Relaxed structures: In0.375Ga0.625As0.75P0.25/In0.5Al0.3125Ga0.1875P on GaAs(001)

Each layer is strained to the substrate's lattice, and an alloy is one quasirandom cell.

A superlattice of the two layers (Al9As19Ga18In21P29), relaxed in r2SCAN:
96
Lattice="7.9917 0 0 0 7.9917 0 0 0 34.6319" pbc="T T T"
Ga 0.036 3.999 0.625
In 0.078 0 0.657
In 3.921 0.001 0.659
Ga 3.961 4 0.651
As 5.998 3.998 2.006
As 1.994 3.94 2.117
As 5.994 7.985 2.162
P 2.001 0.083 2.28
Ga 1.998 1.997 3.634
In 5.988 2.032 3.709
In 2.001 6.006 3.702
In 5.988 5.956 3.721
As 0.122 2.001 5.192
As 3.869 1.999 5.212
As 0.008 6.007 5.335
As 3.984 6.004 5.357
Ga 0.041 3.964 6.631
Ga 0.07 0.047 6.685
Ga 3.915 0.046 6.717
Ga 3.949 3.96 6.663
As 6.007 0.107 8.026
As 6.007 3.895 7.981
P 1.973 0.007 8.126
As 1.979 3.997 8.093
Ga 1.949 1.982 9.471
Ga 6.048 2.022 9.511
Ga 1.948 6.016 9.482
In 6.035 5.977 9.528
As 3.984 2.053 10.835
P 0.019 2.066 10.852
P 0.126 5.924 10.969
As 3.87 5.939 10.962
Ga 3.947 3.95 12.344
Ga 0.056 3.955 12.293
In 0.077 0.04 12.386
In 3.925 0.049 12.471
As 5.999 3.982 13.661
As 1.998 3.869 13.815
As 6.02 7.985 13.937
P 1.975 0.127 14.048
Ga 2.003 2.014 15.435
In 5.981 2.071 15.434
In 5.979 5.9 15.424
In 2.007 5.974 15.353
As 0.092 2.114 16.938
As 3.9 2.01 16.999
As 0.027 5.879 16.986
As 3.962 5.98 17.045
Al 3.955 3.994 18.434
Al 3.965 7.988 18.424
In 0.03 0.006 18.452
Al 0.043 3.995 18.467
P 5.985 4.053 19.695
P 2.01 3.982 19.821
P 5.876 7.917 19.804
P 2.118 0.003 19.907
Ga 5.954 5.953 21.125
Al 2.035 2.018 21.194
In 5.949 2.025 21.22
Ga 2.033 5.962 21.167
P 7.983 5.987 22.4
P 0.114 1.991 22.54
P 4.001 5.881 22.521
P 3.869 2.102 22.667
In 0.04 4.035 24.009
Al 3.965 4.035 24.012
In 0.041 7.94 24.005
In 3.964 7.943 24.009
P 5.888 4.002 25.364
P 5.999 0.002 25.476
P 2.114 4.11 25.484
P 2.003 7.881 25.594
In 5.953 2.035 26.949
In 5.957 5.965 26.949
In 2.039 2.029 26.954
Ga 2.038 5.963 26.952
P 0.108 5.884 28.303
P 7.989 2.103 28.43
P 3.889 5.999 28.432
P 4 1.985 28.562
Al 0.033 4.037 29.757
Al 3.97 4.032 29.773
In 0.037 7.947 29.774
Al 3.962 7.947 29.821
P 6 4.126 31.018
P 1.998 3.999 31.112
P 5.907 7.862 31.164
P 2.088 7.985 31.273
In 5.981 2.043 32.469
Al 2.011 2.053 32.497
Ga 2.01 5.933 32.507
Ga 5.981 5.94 32.54
P 0.023 5.904 33.835
P 0.099 2.093 33.868
P 3.896 2.108 33.894
P 3.971 5.888 33.86
